Relaxed structures from a DFT study of Mg at the Σ7 (321)[-111] symmetric tilt grain boundary in bcc Mo

They can include metastable forms and reference structures, such as a clean host or a free molecule. Learned potentials proposed many of the starting structures, and made any amorphous part.

A periodic cell (MgMo149), relaxed in r2SCAN with the first 20 atoms held:
150
Lattice="7.2764 6.8065 0 -6.3669 6.8065 0 0 0 25.7458" pbc="T T T"
Mo -0.894 1.156 0.536
Mo -4.533 7.961 0.536
Mo -1.804 7.962 0.536
Mo 0.925 7.962 0.536
Mo 3.654 7.962 0.536
Mo -1.869 3.673 0.943
Mo 0.859 3.672 0.943
Mo 3.588 3.673 0.943
Mo -0.05 10.479 0.943
Mo 2.678 10.479 0.943
Mo 0.036 1.312 23.963
Mo -3.602 8.119 23.963
Mo -0.873 8.119 23.963
Mo 1.855 8.119 23.963
Mo 4.584 8.119 23.963
Mo -2.767 5.698 24.999
Mo -0.039 5.698 24.999
Mo 2.69 5.698 24.999
Mo 5.419 5.698 24.999
Mo 1.78 12.504 24.999
Mo -5.472 5.989 2.04
Mo -2.743 5.99 2.041
Mo -0.014 5.99 2.041
Mo 2.715 5.99 2.04
Mo 5.443 5.99 2.042
Mo -0.017 1.672 2.897
Mo -3.655 8.478 2.896
Mo -0.926 8.478 2.896
Mo 1.803 8.477 2.897
Mo 4.532 8.478 2.897
Mo -3.647 4.057 3.632
Mo -0.918 4.057 3.633
Mo 1.811 4.057 3.634
Mo -1.827 10.864 3.634
Mo 0.901 10.864 3.634
Mo -4.574 6.486 4.536
Mo -1.846 6.485 4.536
Mo 0.884 6.486 4.535
Mo 3.612 6.486 4.535
Mo 6.341 6.486 4.535
Mo -1.845 2.119 5.37
Mo 0.885 2.118 5.368
Mo -2.754 8.924 5.369
Mo -0.024 8.924 5.367
Mo 2.705 8.925 5.369
Mo -2.743 4.532 6.189
Mo -0.014 4.533 6.191
Mo 2.713 4.533 6.189
Mo -0.924 11.341 6.188
Mo 1.804 11.339 6.188
Mo -0.019 0.167 7.048
Mo -3.657 6.972 7.046
Mo -0.926 6.969 7.042
Mo 1.803 6.97 7.044
Mo 4.53 6.972 7.047
Mo -0.927 2.588 7.909
Mo 1.803 2.59 7.913
Mo -1.834 9.395 7.904
Mo 0.89 9.396 7.906
Mo 3.619 9.396 7.91
Mo -4.563 4.997 8.699
Mo -1.832 4.998 8.701
Mo 0.898 5.002 8.708
Mo 3.625 5.003 8.701
Mo -0.012 11.809 8.702
Mo 0.001 7.45 9.548
Mo -2.73 7.449 9.55
Mo -5.467 7.454 9.56
Mo 2.718 7.461 9.562
Mo 5.446 7.457 9.563
Mo -2.732 3.043 10.509
Mo -0.009 3.032 10.499
Mo 2.728 3.028 10.486
Mo -0.919 9.843 10.487
Mo 1.808 9.843 10.499
Mo -3.686 5.43 11.105
Mo -0.947 5.442 11.115
Mo 1.789 5.431 11.127
Mo 4.502 5.439 11.109
Mo 0.869 12.248 11.111
Mo -0.89 1.093 12.105
Mo -1.8 7.841 12.053
Mo -4.527 7.896 12.089
Mo 0.912 7.923 12.1
Mo 3.655 7.916 12.105
Mo -2.763 5.704 13.426
Mo -0.028 5.731 13.432
Mo 5.424 5.714 13.435
Mo 2.691 5.862 13.444
Mo 1.789 12.545 13.429
Mg -2.736 10.048 13.567
Mo -1.774 3.173 13.793
Mo 0.79 3.219 13.765
Mo 0.141 9.977 13.795
Mo 2.73 10.001 13.771
Mo -4.526 7.716 14.888
Mo -1.804 7.658 14.928
Mo 0.914 7.675 14.941
Mo 3.655 7.692 14.939
Mo 6.372 7.662 14.921
Mo -3.632 5.16 15.77
Mo -0.907 5.169 15.775
Mo 1.836 5.16 15.78
Mo 4.553 5.157 15.781
Mo 0.927 11.968 15.775
Mo 0.001 2.773 16.512
Mo 2.733 2.77 16.523
Mo -0.91 9.585 16.522
Mo 1.823 9.581 16.525
Mo 4.553 9.586 16.514
Mo -5.437 7.14 17.403
Mo -2.705 7.141 17.409
Mo 0.023 7.139 17.424
Mo 2.748 7.142 17.422
Mo 5.481 7.134 17.415
Mo -1.802 4.695 18.248
Mo 0.925 4.698 18.246
Mo 3.659 4.695 18.257
Mo 0.022 11.499 18.252
Mo 2.748 11.502 18.251
Mo -0.898 2.273 19.068
Mo 1.831 2.271 19.061
Mo -1.807 9.078 19.07
Mo 0.919 9.078 19.07
Mo 3.651 9.076 19.07
Mo -3.625 6.633 19.919
Mo -0.897 6.628 19.929
Mo 1.832 6.628 19.93
Mo 4.563 6.629 19.926
Mo 0.925 13.44 19.924
Mo -2.714 4.196 20.793
Mo 0.015 4.192 20.792
Mo 2.743 4.194 20.792
Mo -0.893 11.002 20.795
Mo 1.836 11.002 20.793
Mo 0.915 1.782 21.576
Mo -2.725 8.59 21.574
Mo 0.006 8.59 21.576
Mo 2.735 8.589 21.577
Mo 5.464 8.589 21.575
Mo -4.546 6.114 22.436
Mo -1.818 6.113 22.433
Mo 0.912 6.113 22.438
Mo 3.64 6.112 22.436
Mo 6.369 6.113 22.437
Mo -0.918 3.732 23.405
Mo 1.811 3.731 23.405
Mo -1.828 10.538 23.405
Mo 0.902 10.538 23.406
Mo 3.631 10.539 23.407

A periodic cell (MgMo149), relaxed in r2SCAN with the first 20 atoms held:
150
Lattice="7.2764 6.8065 0 -6.3669 6.8065 0 0 0 25.7458" pbc="T T T"
Mo -0.894 1.156 0.536
Mo -4.533 7.961 0.536
Mo -1.804 7.962 0.536
Mo 0.925 7.962 0.536
Mo 3.654 7.962 0.536
Mo -1.869 3.673 0.943
Mo 0.859 3.672 0.943
Mo 3.588 3.673 0.943
Mo -0.05 10.479 0.943
Mo 2.678 10.479 0.943
Mo 0.036 1.312 23.963
Mo -3.602 8.119 23.963
Mo -0.873 8.119 23.963
Mo 1.855 8.119 23.963
Mo 4.584 8.119 23.963
Mo -2.767 5.698 24.999
Mo -0.039 5.698 24.999
Mo 2.69 5.698 24.999
Mo 5.419 5.698 24.999
Mo 1.78 12.504 24.999
Mo -5.469 5.998 2.042
Mo -2.737 5.996 2.037
Mo -0.012 5.997 2.042
Mo 2.717 5.997 2.041
Mo 5.445 5.998 2.042
Mo -0.015 1.685 2.894
Mo -3.653 8.49 2.897
Mo -0.926 8.489 2.895
Mo 1.804 8.49 2.895
Mo 4.533 8.491 2.895
Mo -3.642 4.071 3.634
Mo -0.913 4.069 3.637
Mo 1.816 4.07 3.634
Mo -1.823 10.876 3.633
Mo 0.905 10.875 3.633
Mo -4.569 6.503 4.53
Mo -1.841 6.503 4.537
Mo 0.889 6.504 4.533
Mo 3.616 6.504 4.536
Mo 6.345 6.504 4.533
Mo -1.838 2.14 5.368
Mo 0.892 2.133 5.376
Mo -2.749 8.943 5.375
Mo -0.018 8.944 5.368
Mo 2.713 8.944 5.366
Mo -2.736 4.558 6.193
Mo -0.006 4.557 6.19
Mo 2.719 4.556 6.184
Mo -0.918 11.361 6.188
Mo 1.811 11.364 6.189
Mo -0.009 0.195 7.044
Mo -3.645 6.995 7.048
Mo -0.912 6.995 7.044
Mo 4.54 6.996 7.044
Mo 1.805 6.998 7.051
Mo -0.92 2.622 7.916
Mo 1.804 2.626 7.915
Mo -1.834 9.425 7.906
Mo 0.91 9.418 7.897
Mo 3.628 9.423 7.91
Mo -4.556 5.022 8.698
Mo -1.82 5.028 8.696
Mo 0.916 5.028 8.703
Mo 3.629 5.038 8.694
Mo -0.006 11.832 8.695
Mo -2.743 7.491 9.531
Mo -5.462 7.492 9.555
Mo -0.011 7.501 9.583
Mo 2.737 7.49 9.553
Mo 5.457 7.497 9.564
Mo -0.86 9.923 10.415
Mo 2.744 3.043 10.54
Mo -2.726 3.068 10.522
Mo 0.004 3.078 10.507
Mo 1.846 9.896 10.512
Mo -3.664 5.511 11.097
Mo -0.941 5.458 11.085
Mo 1.79 5.473 11.099
Mo 4.511 5.474 11.102
Mo 0.876 12.286 11.093
Mo -0.851 1.115 12.115
Mo -4.58 7.908 12.122
Mo 1.065 7.947 12.122
Mo 3.675 7.922 12.122
Mg -1.731 7.973 12.139
Mo -2.757 5.634 13.43
Mo -0.032 5.695 13.405
Mo 2.701 5.675 13.427
Mo 5.447 5.691 13.415
Mo 1.803 12.476 13.415
Mo -1.782 3.154 13.813
Mo 0.931 3.177 13.818
Mo 0.047 9.968 13.816
Mo 2.754 9.967 13.847
Mo -2.745 10.034 13.88
Mo -4.55 7.629 14.922
Mo -1.837 7.643 14.922
Mo 0.894 7.638 14.916
Mo 3.637 7.64 14.927
Mo 6.366 7.635 14.915
Mo -3.631 5.128 15.775
Mo -0.9 5.133 15.773
Mo 1.815 5.142 15.779
Mo 4.553 5.138 15.777
Mo 0.914 11.935 15.774
Mo -0.008 2.748 16.511
Mo 2.714 2.758 16.507
Mo -0.917 9.553 16.523
Mo 1.81 9.553 16.517
Mo 4.543 9.552 16.522
Mo -5.443 7.115 17.413
Mo -2.717 7.116 17.406
Mo 0.009 7.117 17.411
Mo 2.738 7.115 17.416
Mo 5.472 7.114 17.415
Mo -1.807 4.671 18.251
Mo 0.919 4.671 18.256
Mo 3.648 4.675 18.252
Mo 0.011 11.477 18.251
Mo 2.741 11.48 18.254
Mo -0.906 2.249 19.07
Mo 1.821 2.248 19.067
Mo -1.818 9.057 19.066
Mo 0.912 9.058 19.071
Mo 3.641 9.057 19.069
Mo -3.631 6.612 19.928
Mo -0.905 6.613 19.925
Mo 1.825 6.614 19.927
Mo 4.556 6.612 19.927
Mo 0.917 13.419 19.928
Mo -2.718 4.182 20.795
Mo 0.01 4.182 20.796
Mo 2.738 4.182 20.795
Mo -0.901 10.987 20.795
Mo 1.829 10.988 20.793
Mo 0.912 1.771 21.574
Mo -2.727 8.578 21.576
Mo 0.001 8.578 21.575
Mo 2.731 8.577 21.575
Mo 5.46 8.578 21.575
Mo -4.548 6.106 22.436
Mo -1.82 6.105 22.437
Mo 0.907 6.105 22.437
Mo 3.637 6.106 22.438
Mo 6.365 6.105 22.437
Mo -0.919 3.728 23.407
Mo 1.81 3.728 23.407
Mo -1.828 10.534 23.407
Mo 0.901 10.534 23.408
Mo 3.629 10.534 23.406

A periodic cell (MgMo149), relaxed in r2SCAN with the first 20 atoms held:
150
Lattice="7.2764 6.8065 0 -6.3669 6.8065 0 0 0 25.7458" pbc="T T T"
Mo -0.894 1.156 0.536
Mo -4.533 7.961 0.536
Mo -1.804 7.962 0.536
Mo 0.925 7.962 0.536
Mo 3.654 7.962 0.536
Mo -1.869 3.673 0.943
Mo 0.859 3.672 0.943
Mo 3.588 3.673 0.943
Mo -0.05 10.479 0.943
Mo 2.678 10.479 0.943
Mo 0.036 1.312 23.963
Mo -3.602 8.119 23.963
Mo -0.873 8.119 23.963
Mo 1.855 8.119 23.963
Mo 4.584 8.119 23.963
Mo -2.767 5.698 24.999
Mo -0.039 5.698 24.999
Mo 2.69 5.698 24.999
Mo 5.419 5.698 24.999
Mo 1.78 12.504 24.999
Mo -5.476 6.006 2.042
Mo -2.747 6.006 2.046
Mo -0.016 6.005 2.041
Mo 2.712 6.006 2.043
Mo 5.441 6.007 2.042
Mo -0.021 1.701 2.892
Mo -3.662 8.508 2.898
Mo -0.931 8.506 2.893
Mo 1.798 8.507 2.894
Mo 4.528 8.508 2.894
Mo -3.65 4.089 3.635
Mo -0.921 4.085 3.637
Mo 1.808 4.089 3.639
Mo -1.827 10.895 3.634
Mo 0.9 10.894 3.636
Mo -4.579 6.531 4.54
Mo -1.85 6.527 4.532
Mo 0.878 6.527 4.532
Mo 3.61 6.528 4.535
Mo 6.338 6.531 4.537
Mo -1.844 2.169 5.374
Mo 0.884 2.167 5.38
Mo -2.755 8.973 5.367
Mo -0.032 8.973 5.373
Mo 2.704 8.971 5.369
Mo -2.751 4.589 6.192
Mo -0.022 4.595 6.194
Mo 2.71 4.588 6.181
Mo -0.927 11.393 6.186
Mo 1.8 11.393 6.187
Mo -3.662 7.031 7.044
Mo -0.93 7.031 7.04
Mo 1.797 7.035 7.04
Mo 4.525 7.026 7.045
Mo -0.026 0.224 7.052
Mo -0.938 2.649 7.916
Mo 1.788 2.654 7.897
Mo -1.858 9.464 7.922
Mo 0.888 9.46 7.9
Mo 3.615 9.463 7.919
Mo -4.574 5.063 8.697
Mo -1.844 5.072 8.689
Mo 0.896 5.054 8.693
Mo 3.618 5.077 8.682
Mo -0.013 11.878 8.688
Mo -2.737 7.511 9.547
Mo -0.017 7.546 9.54
Mo 2.714 7.547 9.556
Mo 5.444 7.532 9.562
Mo -5.448 7.576 9.586
Mo -2.723 3.106 10.536
Mo -0.835 9.899 10.516
Mo 1.804 9.912 10.539
Mo -0.086 3.131 10.56
Mg 2.753 3.122 10.697
Mo -3.697 5.51 11.079
Mo -0.973 5.545 11.079
Mo 4.48 5.503 11.07
Mo 1.733 5.618 11.078
Mo 0.845 12.327 11.08
Mo -0.911 1.104 12.126
Mo -1.822 7.917 12.101
Mo 0.941 7.915 12.138
Mo 3.671 7.931 12.127
Mo -4.584 7.84 12.201
Mo -2.742 5.617 13.401
Mo -0.022 5.602 13.391
Mo 2.708 5.621 13.394
Mo 5.435 5.635 13.402
Mo 1.801 12.431 13.397
Mo -1.777 3.115 13.843
Mo 0.95 3.098 13.841
Mo 0.031 9.932 13.845
Mo 2.776 9.916 13.828
Mo -2.686 9.915 13.851
Mo -4.522 7.576 14.943
Mo -1.801 7.584 14.913
Mo 0.922 7.591 14.912
Mo 3.648 7.588 14.913
Mo 6.384 7.585 14.917
Mo -3.624 5.093 15.769
Mo -0.892 5.098 15.765
Mo 1.833 5.098 15.767
Mo 4.56 5.101 15.765
Mo 0.922 11.9 15.772
Mo 0.007 2.707 16.515
Mo 2.736 2.711 16.52
Mo -0.904 9.516 16.514
Mo 1.824 9.516 16.515
Mo 4.554 9.514 16.515
Mo -5.431 7.081 17.415
Mo -2.699 7.081 17.416
Mo 0.025 7.081 17.412
Mo 2.752 7.081 17.41
Mo 5.48 7.081 17.41
Mo -1.796 4.641 18.249
Mo 0.931 4.641 18.248
Mo 3.66 4.643 18.247
Mo 0.02 11.448 18.248
Mo 2.75 11.448 18.25
Mo -0.897 2.224 19.067
Mo 1.833 2.224 19.067
Mo -1.806 9.03 19.067
Mo 0.922 9.031 19.066
Mo 3.65 9.03 19.066
Mo -3.622 6.589 19.926
Mo -0.893 6.589 19.925
Mo 1.834 6.59 19.924
Mo 4.563 6.59 19.924
Mo 0.924 13.397 19.925
Mo -2.712 4.164 20.794
Mo 0.017 4.163 20.795
Mo 2.745 4.164 20.794
Mo -0.893 10.971 20.794
Mo 1.835 10.97 20.793
Mo 0.917 1.755 21.575
Mo -2.72 8.562 21.574
Mo 0.008 8.562 21.574
Mo 2.736 8.562 21.573
Mo 5.464 8.562 21.573
Mo -4.546 6.095 22.438
Mo -1.817 6.095 22.439
Mo 0.911 6.096 22.439
Mo 3.64 6.096 22.438
Mo 6.369 6.096 22.437
Mo -0.915 3.722 23.409
Mo 1.813 3.723 23.409
Mo -1.825 10.529 23.408
Mo 0.904 10.529 23.408
Mo 3.632 10.529 23.408

A periodic cell (MgMo149), relaxed in r2SCAN with the first 20 atoms held:
150
Lattice="7.2764 6.8065 0 -6.3669 6.8065 0 0 0 25.7458" pbc="T T T"
Mo -0.894 1.156 0.536
Mo -4.533 7.961 0.536
Mo -1.804 7.962 0.536
Mo 0.925 7.962 0.536
Mo 3.654 7.962 0.536
Mo -1.869 3.673 0.943
Mo 0.859 3.672 0.943
Mo 3.588 3.673 0.943
Mo -0.05 10.479 0.943
Mo 2.678 10.479 0.943
Mo 0.036 1.312 23.963
Mo -3.602 8.119 23.963
Mo -0.873 8.119 23.963
Mo 1.855 8.119 23.963
Mo 4.584 8.119 23.963
Mo -2.767 5.698 24.999
Mo -0.039 5.698 24.999
Mo 2.69 5.698 24.999
Mo 5.419 5.698 24.999
Mo 1.78 12.504 24.999
Mo -5.475 5.998 2.043
Mo -2.747 5.998 2.044
Mo -0.018 5.998 2.043
Mo 2.71 5.998 2.044
Mo 5.439 5.997 2.042
Mo -0.022 1.684 2.898
Mo -3.659 8.491 2.897
Mo -0.93 8.491 2.897
Mo 1.798 8.49 2.898
Mo 4.525 8.491 2.897
Mo -3.651 4.071 3.636
Mo -0.922 4.07 3.634
Mo 1.806 4.071 3.635
Mo -1.832 10.877 3.636
Mo 0.897 10.877 3.634
Mo -4.581 6.504 4.538
Mo -1.851 6.505 4.537
Mo 0.877 6.504 4.538
Mo 3.605 6.504 4.538
Mo 6.333 6.504 4.537
Mo -1.853 2.138 5.372
Mo 0.877 2.139 5.372
Mo -2.76 8.945 5.371
Mo -0.032 8.946 5.372
Mo 2.696 8.945 5.373
Mo -2.75 4.556 6.189
Mo -0.024 4.556 6.191
Mo 2.706 4.557 6.191
Mo -0.933 11.363 6.19
Mo 1.795 11.363 6.19
Mo -0.029 0.193 7.045
Mo -3.664 6.998 7.044
Mo 4.519 6.998 7.05
Mo -0.937 6.998 7.051
Mo 1.792 6.999 7.05
Mo -0.939 2.62 7.916
Mo 1.791 2.617 7.913
Mo -1.847 9.424 7.917
Mo 0.88 9.424 7.918
Mo 3.608 9.426 7.918
Mo -4.57 5.031 8.691
Mo -1.839 5.03 8.704
Mo 0.888 5.031 8.701
Mo 3.614 5.031 8.701
Mo -0.027 11.835 8.698
Mo -5.479 7.493 9.555
Mo -2.745 7.495 9.566
Mo -0.016 7.492 9.567
Mo 2.708 7.493 9.567
Mo 5.435 7.497 9.562
Mo -2.743 3.07 10.529
Mo -0.014 3.069 10.516
Mo 2.705 3.073 10.514
Mo -0.931 9.873 10.524
Mo 1.799 9.877 10.524
Mo -3.698 5.476 11.082
Mo -0.953 5.479 11.098
Mo 1.762 5.473 11.103
Mo 4.493 5.474 11.099
Mo 0.855 12.288 11.084
Mo -0.89 1.109 12.119
Mo -4.528 7.911 12.102
Mo -1.82 7.916 12.111
Mo 0.915 7.922 12.125
Mo 3.653 7.919 12.117
Mo -2.772 5.618 13.374
Mo -0.046 5.706 13.435
Mo 2.699 5.691 13.419
Mo 5.451 5.701 13.416
Mo 1.788 12.47 13.405
Mo -2.733 10.065 13.689
Mo -1.775 3.155 13.804
Mo 0.948 3.169 13.773
Mo 0.026 9.959 13.821
Mo 2.761 9.959 13.785
Mo -4.574 7.636 14.891
Mo 3.659 7.646 14.926
Mg -1.768 7.676 14.894
Mo 1 7.651 14.936
Mo 6.403 7.651 14.922
Mo -0.889 5.124 15.774
Mo 1.838 5.144 15.772
Mo -3.609 5.16 15.76
Mo 4.569 5.151 15.769
Mo 0.937 11.949 15.769
Mo 2.76 2.731 16.461
Mo 0.013 2.764 16.51
Mo -0.872 9.598 16.548
Mo 1.842 9.572 16.52
Mo 4.553 9.56 16.509
Mo -5.429 7.12 17.407
Mo -2.719 7.114 17.447
Mo 0.006 7.135 17.387
Mo 2.764 7.12 17.424
Mo 5.492 7.126 17.41
Mo -1.792 4.675 18.25
Mo 0.947 4.671 18.239
Mo 3.661 4.684 18.244
Mo 0.025 11.482 18.244
Mo 2.751 11.478 18.246
Mo -0.893 2.262 19.06
Mo 1.831 2.268 19.061
Mo -1.806 9.066 19.065
Mo 0.931 9.06 19.073
Mo 3.656 9.062 19.068
Mo -3.614 6.618 19.917
Mo -0.884 6.615 19.928
Mo 1.831 6.62 19.916
Mo 4.57 6.615 19.924
Mo 0.933 13.429 19.923
Mo -2.71 4.189 20.787
Mo 0.02 4.187 20.791
Mo 2.746 4.184 20.79
Mo -0.89 10.992 20.789
Mo 1.839 10.996 20.787
Mo 0.921 1.769 21.566
Mo -2.721 8.581 21.567
Mo 0.01 8.582 21.572
Mo 2.74 8.58 21.574
Mo 5.468 8.582 21.575
Mo -4.544 6.107 22.44
Mo -1.815 6.11 22.43
Mo 0.916 6.107 22.437
Mo 3.642 6.109 22.433
Mo 6.371 6.108 22.436
Mo -0.915 3.73 23.399
Mo 1.815 3.729 23.404
Mo -1.824 10.536 23.405
Mo 0.903 10.534 23.405
Mo 3.632 10.537 23.404

A periodic cell (MgMo149), relaxed in r2SCAN with the first 20 atoms held:
150
Lattice="7.2764 6.8065 0 -6.3669 6.8065 0 0 0 25.7458" pbc="T T T"
Mo -0.894 1.156 0.536
Mo -4.533 7.961 0.536
Mo -1.804 7.962 0.536
Mo 0.925 7.962 0.536
Mo 3.654 7.962 0.536
Mo -1.869 3.673 0.943
Mo 0.859 3.672 0.943
Mo 3.588 3.673 0.943
Mo -0.05 10.479 0.943
Mo 2.678 10.479 0.943
Mo 0.036 1.312 23.963
Mo -3.602 8.119 23.963
Mo -0.873 8.119 23.963
Mo 1.855 8.119 23.963
Mo 4.584 8.119 23.963
Mo -2.767 5.698 24.999
Mo -0.039 5.698 24.999
Mo 2.69 5.698 24.999
Mo 5.419 5.698 24.999
Mo 1.78 12.504 24.999
Mo -5.479 6.002 2.044
Mo -2.751 6.001 2.045
Mo -0.023 6.002 2.04
Mo 2.708 6.003 2.045
Mo 5.434 6.001 2.045
Mo -0.026 1.689 2.897
Mo -3.666 8.495 2.899
Mo -0.937 8.498 2.898
Mo 1.793 8.498 2.898
Mo 4.523 8.499 2.897
Mo -3.656 4.08 3.639
Mo -0.927 4.079 3.634
Mo 1.8 4.077 3.624
Mo -1.837 10.884 3.639
Mo 0.894 10.884 3.636
Mo -4.585 6.512 4.537
Mo -1.858 6.514 4.536
Mo 0.873 6.513 4.54
Mo 3.599 6.514 4.54
Mo 6.331 6.513 4.538
Mo -1.857 2.148 5.377
Mo 0.87 2.152 5.38
Mo -2.769 8.96 5.376
Mo -0.039 8.959 5.372
Mo 2.692 8.957 5.372
Mo -2.758 4.567 6.193
Mo -0.026 4.572 6.186
Mo 2.703 4.57 6.187
Mo -0.934 11.374 6.189
Mo 1.781 11.377 6.203
Mo -0.028 0.2 7.045
Mo -3.674 7.009 7.049
Mo -0.946 7.019 7.05
Mo 1.779 7.027 7.046
Mo 4.516 7.013 7.042
Mo -0.955 2.624 7.92
Mo 1.773 2.629 7.922
Mo -1.857 9.442 7.916
Mo 0.883 9.439 7.916
Mo 3.598 9.446 7.917
Mo 3.576 5.032 8.642
Mo -4.58 5.045 8.703
Mo -1.846 5.046 8.701
Mo 0.871 5.034 8.683
Mo -0.051 11.862 8.739
Mo 5.453 7.542 9.54
Mo -5.474 7.525 9.567
Mo -2.764 7.518 9.559
Mo -0.033 7.532 9.558
Mo 2.725 7.496 9.567
Mo -2.749 3.099 10.532
Mo -0.014 3.086 10.538
Mo 2.714 3.11 10.547
Mo -0.891 9.834 10.525
Mo 1.802 9.895 10.535
Mo -3.695 5.5 11.085
Mo -0.969 5.507 11.087
Mo 1.703 5.506 11.065
Mg 4.433 5.49 11.078
Mo 0.867 12.298 11.119
Mo -0.912 1.102 12.104
Mo -4.53 7.927 12.134
Mo -1.803 7.916 12.124
Mo 0.945 7.923 12.129
Mo 3.653 7.953 12.138
Mo 2.744 5.639 13.369
Mo 5.496 5.64 13.441
Mo -2.741 5.664 13.406
Mo -0.007 5.668 13.41
Mo 1.829 12.477 13.42
Mo -1.756 3.14 13.81
Mo 0.964 3.133 13.801
Mo 0.061 9.949 13.798
Mo 2.797 9.946 13.81
Mo -2.679 9.953 13.819
Mo -4.515 7.618 14.924
Mo -1.786 7.62 14.919
Mo 0.949 7.609 14.913
Mo 3.669 7.613 14.914
Mo 6.395 7.612 14.908
Mo -3.604 5.118 15.773
Mo -0.88 5.116 15.763
Mo 1.855 5.124 15.75
Mo 4.588 5.121 15.753
Mo 0.945 11.924 15.777
Mo 0.021 2.735 16.509
Mo 2.751 2.739 16.509
Mo -0.886 9.54 16.509
Mo 1.838 9.539 16.507
Mo 4.569 9.537 16.507
Mo -5.419 7.106 17.411
Mo -2.689 7.103 17.411
Mo 0.04 7.101 17.407
Mo 2.771 7.099 17.404
Mo 5.497 7.102 17.41
Mo -1.784 4.661 18.245
Mo 0.943 4.66 18.239
Mo 3.67 4.662 18.242
Mo 0.033 11.468 18.246
Mo 2.764 11.466 18.247
Mo -0.887 2.243 19.064
Mo 1.842 2.241 19.064
Mo -1.796 9.048 19.062
Mo 0.934 9.046 19.062
Mo 3.66 9.047 19.062
Mo -3.613 6.605 19.923
Mo -0.884 6.605 19.921
Mo 1.843 6.605 19.921
Mo 4.572 6.605 19.922
Mo 0.934 13.412 19.924
Mo -2.704 4.176 20.791
Mo 0.025 4.175 20.791
Mo 2.753 4.175 20.787
Mo -0.886 10.982 20.789
Mo 1.843 10.981 20.791
Mo 0.923 1.766 21.573
Mo -2.715 8.572 21.572
Mo 0.013 8.572 21.573
Mo 2.742 8.572 21.572
Mo 5.47 8.571 21.572
Mo -4.54 6.103 22.436
Mo -1.812 6.103 22.436
Mo 0.917 6.103 22.435
Mo 3.645 6.101 22.435
Mo 6.374 6.102 22.435
Mo -0.912 3.725 23.406
Mo 1.815 3.727 23.407
Mo -1.823 10.533 23.404
Mo 0.906 10.532 23.405
Mo 3.636 10.532 23.407
